Relaxed surfaces of N5Ti3Hf3 (C2/m)

Miller indices refer to the conventional cell with roughly a = 5.4 Å, b = 9.3 Å, c = 10.2 Å, beta = 100.0°. A slab's termination, or an adsorbate's site, needn't be the most stable one. Unless it was free, the lattice is the bulk crystal's, which may come from another functional.

A (13-3) slab (30 Hf, 50 N and 30 Ti atoms), relaxed in r2SCAN:
110
Lattice="9.3643 0 0 3.1183 12.378 0 0 0 23.9626" pbc="T T F"
N 4.694 7.843 7.436
N 10.911 7.848 7.433
N 1.555 4.616 7.456
N 4.685 4.622 7.468
N 7.803 4.614 7.471
N 7.801 7.817 7.452
N 1.56 1.41 7.6
N 7.805 1.411 7.597
N 4.681 1.466 7.57
Hf 9.363 3.01 7.649
Hf 3.117 6.249 7.583
Hf 6.232 6.254 7.575
Hf 9.374 6.263 7.579
N 7.803 10.869 7.598
Hf 3.112 2.977 7.667
Hf 6.253 2.971 7.669
Ti 3.114 9.203 7.709
Ti 3.275 0.013 7.82
Ti 6.093 0.015 7.815
Ti 9.365 0.08 7.847
Ti 6.367 9.332 7.753
Ti 9.243 9.336 7.755
N 3.12 6.189 9.718
N 6.242 6.19 9.712
N 9.363 6.189 9.714
Hf 7.803 7.824 9.734
Hf 10.928 7.846 9.71
Hf 4.675 7.85 9.707
N 9.366 0.032 9.848
Ti 1.507 1.521 9.789
Ti 7.857 1.52 9.792
N 3.12 3.006 9.779
N 6.243 3.008 9.781
N 9.364 3.009 9.78
Hf 1.559 4.559 9.812
Hf 4.68 4.582 9.797
Hf 7.805 4.556 9.813
N 3.122 9.405 9.783
N 6.229 9.411 9.795
N 9.374 9.412 9.795
Ti 7.801 10.825 9.792
Ti 4.682 1.575 9.866
Ti 4.603 10.897 9.864
Ti 11.004 10.894 9.863
Ti 3.178 3.076 11.887
Ti 6.186 3.071 11.899
N 4.699 10.967 11.947
N 7.802 10.962 11.943
N 10.908 10.966 11.947
Ti 3.123 12.372 11.94
N 4.684 1.573 11.981
Ti 9.362 3.151 12.023
N 1.577 4.557 12.015
N 4.683 4.561 12.02
N 7.787 4.556 12.016
Hf 3.119 6.128 12.004
Hf 6.246 6.131 12.002
Hf 9.366 6.154 11.982
N 4.685 7.758 11.967
N 7.8 7.765 11.995
N 10.925 7.762 11.981
Hf 3.12 9.369 11.98
Hf 6.24 9.392 11.96
Hf 9.366 9.395 11.959
Ti 3.182 0.074 12.064
Ti 6.189 0.069 12.076
Ti 4.685 1.57 14.097
N 9.365 3.113 14.114
Ti 1.481 4.629 14.1
Ti 7.882 4.626 14.098
Hf 4.681 10.967 14.15
N 3.124 0.137 14.181
N 6.247 0.139 14.183
N 9.368 0.136 14.182
Ti 1.51 1.625 14.17
Ti 7.86 1.624 14.173
Ti 4.684 4.698 14.171
N 3.111 6.111 14.167
N 6.257 6.112 14.167
N 9.363 6.118 14.18
Hf 4.682 7.699 14.228
N 3.123 9.334 14.249
N 9.365 9.334 14.244
Hf 7.805 10.941 14.165
Hf 10.926 10.964 14.15
Hf 7.81 7.673 14.255
Hf 10.922 7.677 14.253
N 6.243 9.333 14.25
Ti 3.274 3.13 16.147
Ti 6.093 3.132 16.142
Ti 9.366 3.065 16.115
Ti 3.243 6.187 16.208
Ti 6.118 6.191 16.21
Hf 9.369 0.135 16.314
Hf 3.114 0.174 16.293
Hf 6.255 0.168 16.295
Ti 9.372 6.32 16.253
N 1.563 1.734 16.366
N 4.686 1.679 16.393
N 7.807 1.735 16.363
N 4.682 4.654 16.364
Hf 3.111 9.26 16.383
Hf 6.253 9.269 16.388
Hf 9.368 9.274 16.38
N 4.684 7.706 16.51
N 7.792 7.68 16.526
N 10.938 7.675 16.53
N 4.683 10.909 16.492
N 7.8 10.901 16.494
N 10.93 10.907 16.507

A (101) slab (30 Hf, 50 N and 30 Ti atoms), relaxed in r2SCAN:
110
Lattice="9.3602 0 0 0 12.3868 0 0 0 23.9677" pbc="T T F"
N 1.575 7.682 7.436
N 7.785 7.682 7.436
N 4.68 7.714 7.455
N 1.563 10.916 7.46
N 4.68 10.914 7.482
N 7.797 10.916 7.46
N 1.559 1.74 7.602
N 4.68 1.681 7.574
N 7.802 1.74 7.602
N 4.68 4.659 7.599
Hf 0 9.277 7.592
Hf 3.108 9.278 7.579
Hf 6.253 9.278 7.579
Hf 0 0.13 7.658
Hf 3.11 0.175 7.672
Hf 6.25 0.175 7.672
Ti 0 6.325 7.71
Ti 0 3.066 7.849
Ti 3.271 3.137 7.821
Ti 6.089 3.137 7.821
Ti 3.24 6.197 7.754
Ti 6.121 6.197 7.754
Hf 1.553 7.685 9.711
Hf 4.68 7.704 9.731
Hf 7.807 7.685 9.711
N 0 9.344 9.727
N 3.118 9.341 9.717
N 6.242 9.341 9.717
N 0 0.144 9.796
N 3.12 0.137 9.781
N 6.24 0.137 9.781
Ti 1.506 1.63 9.794
Ti 7.854 1.63 9.794
N 0 3.12 9.849
Ti 4.68 4.702 9.79
N 0 6.122 9.78
N 3.109 6.123 9.8
N 6.251 6.123 9.8
Hf 1.556 10.974 9.815
Hf 4.68 10.951 9.798
Hf 7.804 10.974 9.815
Ti 4.68 1.571 9.868
Ti 1.487 4.634 9.865
Ti 7.873 4.634 9.865
Ti 3.18 0.072 11.9
Ti 6.18 0.072 11.9
Ti 0 3.16 11.946
N 1.58 4.563 11.949
N 4.68 4.567 11.944
N 7.78 4.563 11.949
N 4.68 1.575 11.984
Hf 3.118 6.137 11.963
Hf 6.242 6.137 11.963
Hf 0 6.155 11.978
N 1.567 7.769 11.984
N 4.68 7.769 11.984
N 7.793 7.769 11.984
Hf 0 9.382 11.989
Hf 3.118 9.401 12.005
Hf 6.242 9.401 12.005
N 1.58 10.974 12.019
N 4.68 10.971 12.024
N 7.78 10.974 12.019
Ti 0 12.377 12.022
Ti 3.18 3.079 12.068
Ti 6.18 3.079 12.068
N 0 0.031 14.118
Ti 4.68 1.58 14.099
Ti 1.487 10.903 14.103
Ti 7.873 10.903 14.103
Ti 1.506 1.521 14.174
Ti 7.854 1.521 14.174
N 0 3.007 14.172
N 3.12 3.014 14.187
N 6.24 3.014 14.187
Hf 1.556 4.564 14.153
Hf 4.68 4.586 14.17
Hf 7.804 4.564 14.153
N 0 6.194 14.241
Hf 4.68 7.834 14.237
N 0 9.416 14.188
N 3.109 9.415 14.167
N 6.251 9.415 14.167
Ti 4.68 10.836 14.178
N 3.118 6.196 14.251
N 6.242 6.196 14.251
Hf 1.553 7.853 14.257
Hf 7.807 7.853 14.257
Ti 3.271 0.014 16.147
Ti 6.089 0.014 16.147
Ti 0 0.085 16.119
Ti 3.24 9.341 16.213
Ti 6.121 9.341 16.213
Hf 0 3.02 16.31
Hf 3.11 2.976 16.296
Hf 6.25 2.976 16.296
Ti 0 9.213 16.258
N 1.559 1.411 16.366
N 7.802 1.411 16.366
N 4.68 1.47 16.394
Hf 0 6.26 16.376
Hf 3.108 6.259 16.389
Hf 6.253 6.259 16.389
N 4.68 10.879 16.369
N 1.563 4.621 16.508
N 4.68 4.624 16.485
N 7.797 4.621 16.508
N 4.68 7.824 16.513
N 1.575 7.855 16.532
N 7.785 7.855 16.532
